Relaxed point defects in BaPtBi (P-6m2)

Each is one defect in a periodic cell, named by the atoms that it adds and removes. Nearby atoms may have rearranged, and its site needn't be the most stable one. Unless it was free, the lattice is the bulk crystal's, which may come from another functional.

One Ba vacancy (Ba15Bi16Pt16), relaxed in r2SCAN:
47
Lattice="-9.4594 0 0 4.7297 -8.1921 0 0 0 19.4453" pbc="T T T"
Ba -7.035 -4.062 0
Ba -2.424 -4.062 0
Ba -4.73 -0.068 0
Bi -2.429 -6.864 2.238
Bi 2.429 -6.864 2.238
Bi 0 -2.657 2.238
Pt 0 -5.461 2.377
Pt -4.73 -5.446 2.517
Bi -4.73 -2.731 2.493
Pt -7.081 -1.373 2.517
Pt -2.378 -1.373 2.517
Ba 0 -8.154 4.824
Ba -2.332 -4.115 4.824
Ba 2.332 -4.115 4.824
Ba 0 0 4.806
Pt 0 -5.461 7.249
Bi -2.369 -6.829 7.295
Bi 2.369 -6.829 7.295
Pt -4.73 -5.455 7.276
Bi -4.73 -2.731 7.263
Bi 0 -2.725 7.295
Pt -7.089 -1.368 7.276
Pt -2.37 -1.368 7.276
Ba -7.089 -4.093 9.723
Ba -2.37 -4.093 9.723
Ba -4.73 -0.006 9.723
Ba 0 0 9.723
Bi -2.369 -6.829 12.15
Bi 2.369 -6.829 12.15
Pt -4.73 -5.455 12.169
Pt 0 -5.461 12.197
Bi -4.73 -2.731 12.183
Bi 0 -2.725 12.15
Pt -7.089 -1.368 12.169
Pt -2.37 -1.368 12.169
Ba 0 -8.154 14.622
Ba -2.332 -4.115 14.622
Ba 2.332 -4.115 14.622
Ba 0 0 14.64
Pt -4.73 -5.446 16.928
Pt -7.081 -1.373 16.928
Pt -2.378 -1.373 16.928
Bi -4.73 -2.731 16.952
Pt 0 -5.461 17.068
Bi -2.429 -6.864 17.208
Bi 2.429 -6.864 17.208
Bi 0 -2.657 17.208
